Relaxed crystal structures

RbBa2ThAs3 (Cc), relaxed in r2SCAN+rVV10:
{"group": "Cc", "cell": {"a": 9.541, "b": 13.397, "c": 8.308, "beta": 123.44}, "sites": [["Ba", "4a", 0, 0.007, 0.14], ["Ba", "4a", 0.7492, 0.3102, 0.4506], ["Th", "4a", 0.9179, 0.6659, 0.5812], ["Rb", "4a", 0.6673, 0.0845, 0.18], ["As", "4a", 1.0524, 0.1956, 0.4339], ["As", "4a", 0.3805, 0.0168, 0.2777], ["As", "4a", 0.8236, 0.8363, 0.2951]]}

NaBa2ThAs3 (Cc), relaxed in r2SCAN+rVV10:
{"group": "Cc", "cell": {"a": 9.116, "b": 13.154, "c": 8.537, "beta": 125.04}, "sites": [["Ba", "4a", 0, 0.0019, 0.14], ["Ba", "4a", 0.7692, 0.3104, 0.4777], ["Th", "4a", 0.952, 0.6602, 0.6126], ["Na", "4a", 0.6763, 0.1026, 0.1552], ["As", "4a", 1.0525, 0.1887, 0.4366], ["As", "4a", 0.444, 0.0211, 0.3207], ["As", "4a", 0.8504, 0.8322, 0.3226]]}

RbTaNiAs2 (I-4m2), relaxed in r2SCAN+rVV10:
{"group": "I-4m2", "cell": {"a": 3.925, "c": 14.842}, "sites": [["Rb", "2a", 0, 0, 0], ["Ni", "2c", 0, 0.5, 0.25], ["Ta", "2d", 0, 0.5, 0.75], ["As", "4e", 0, 0, 0.3533]]}

RbMoRe2As3 (P21/m), relaxed in r2SCAN+rVV10:
{"group": "P2_1/m", "cell": {"a": 9.376, "b": 4.393, "c": 9.358, "beta": 119.95}, "sites": [["Rb", "2e", 0.3372, 0.25, 0.6692], ["Mo", "2e", 0.1456, 0.25, 0.1813], ["Re", "2e", 0.8231, 0.25, 0.9665], ["Re", "2e", 0.0358, 0.25, 0.8581], ["As", "2e", 0.347, 0.25, 0.0638], ["As", "2e", 0.9312, 0.25, 0.2808], ["As", "2e", 0.7207, 0.25, 0.6537]]}

RbCrRe2As3 (P21/m), relaxed in r2SCAN+rVV10:
{"group": "P2_1/m", "cell": {"a": 9.285, "b": 4.282, "c": 9.256, "beta": 118.87}, "sites": [["Rb", "2e", 0.3369, 0.25, 0.6664], ["Cr", "2e", 0.1384, 0.25, 0.1724], ["Re", "2e", 0.8259, 0.25, 0.9675], ["Re", "2e", 0.0335, 0.25, 0.8577], ["As", "2e", 0.3437, 0.25, 0.067], ["As", "2e", 0.9405, 0.25, 0.2848], ["As", "2e", 0.7251, 0.25, 0.6593]]}

RbCr3As3 (P21/m), relaxed in r2SCAN+rVV10:
{"group": "P2_1/m", "cell": {"a": 9.307, "b": 4.247, "c": 9.352, "beta": 119.43}, "sites": [["Rb", "2e", 0.1847, 0.25, 0.3565], ["Cr", "2e", 0.3249, 0.25, 0.0378], ["Cr", "2e", 0.4769, 0.25, 0.8667], ["Cr", "2e", 0.7109, 0.25, 0.1734], ["As", "2e", 0.1545, 0.25, 0.7249], ["As", "2e", 0.5529, 0.25, 0.3212], ["As", "2e", 0.7892, 0.25, 0.9461]]}

RbCr3As3 (P21/m), no spin, relaxed in r2SCAN+rVV10:
{"group": "P2_1/m", "cell": {"a": 9.317, "b": 4.073, "c": 9.202, "beta": 119.81}, "sites": [["Rb", "2e", 0.172, 0.25, 0.3421], ["Cr", "2e", 0.3516, 0.25, 0.041], ["Cr", "2e", 0.4774, 0.25, 0.8688], ["Cr", "2e", 0.6826, 0.25, 0.1613], ["As", "2e", 0.1686, 0.25, 0.7263], ["As", "2e", 0.553, 0.25, 0.3301], ["As", "2e", 0.7761, 0.25, 0.9474]]}

RbMoRe2As3 (Pm), relaxed in r2SCAN+rVV10:
{"group": "Pm", "cell": {"a": 9.372, "b": 4.39, "c": 9.368, "beta": 119.9}, "sites": [["Rb", "1a", 0.335, 0, 0.668], ["Rb", "1b", 0.6667, 0.5, 0.3314], ["Mo", "1a", 0.1496, 0, 0.1823], ["Re", "1a", 0.8271, 0, 0.964], ["Re", "1a", 0.0372, 0, 0.8556], ["Re", "1b", 0.8622, 0.5, 0.8232], ["Mo", "1b", 0.186, 0.5, 0.0326], ["Re", "1b", 0.9676, 0.5, 0.141], ["As", "1a", 0.3492, 0, 0.0594], ["As", "1a", 0.9255, 0, 0.273], ["As", "1a", 0.7209, 0, 0.6534], ["As", "1b", 0.6557, 0.5, 0.929], ["As", "1b", 0.0591, 0.5, 0.7095], ["As", "1b", 0.2804, 0.5, 0.3483]]}

RbMoRe2As3 (Immm), relaxed in r2SCAN+rVV10:
{"group": "Immm", "cell": {"a": 4.187, "b": 9.782, "c": 16.164}, "sites": [["Rb", "4g", 0, 0.2991, 0], ["Mo", "4j", 0.5, 0, 0.2642], ["Re", "8l", 0, 0.1648, 0.2438], ["As", "4i", 0, 0, 0.3616], ["As", "8l", 0, 0.3383, 0.3554]]}

RbZnGa2As3 (Immm), relaxed in r2SCAN+rVV10:
{"group": "Immm", "cell": {"a": 4.056, "b": 11.982, "c": 15.087}, "sites": [["Rb", "4g", 0, 0.3099, 0], ["Zn", "4j", 0.5, 0, 0.2657], ["Ga", "8l", 0, 0.1608, 0.2567], ["As", "4i", 0, 0, 0.3649], ["As", "8l", 0, 0.3383, 0.3465]]}
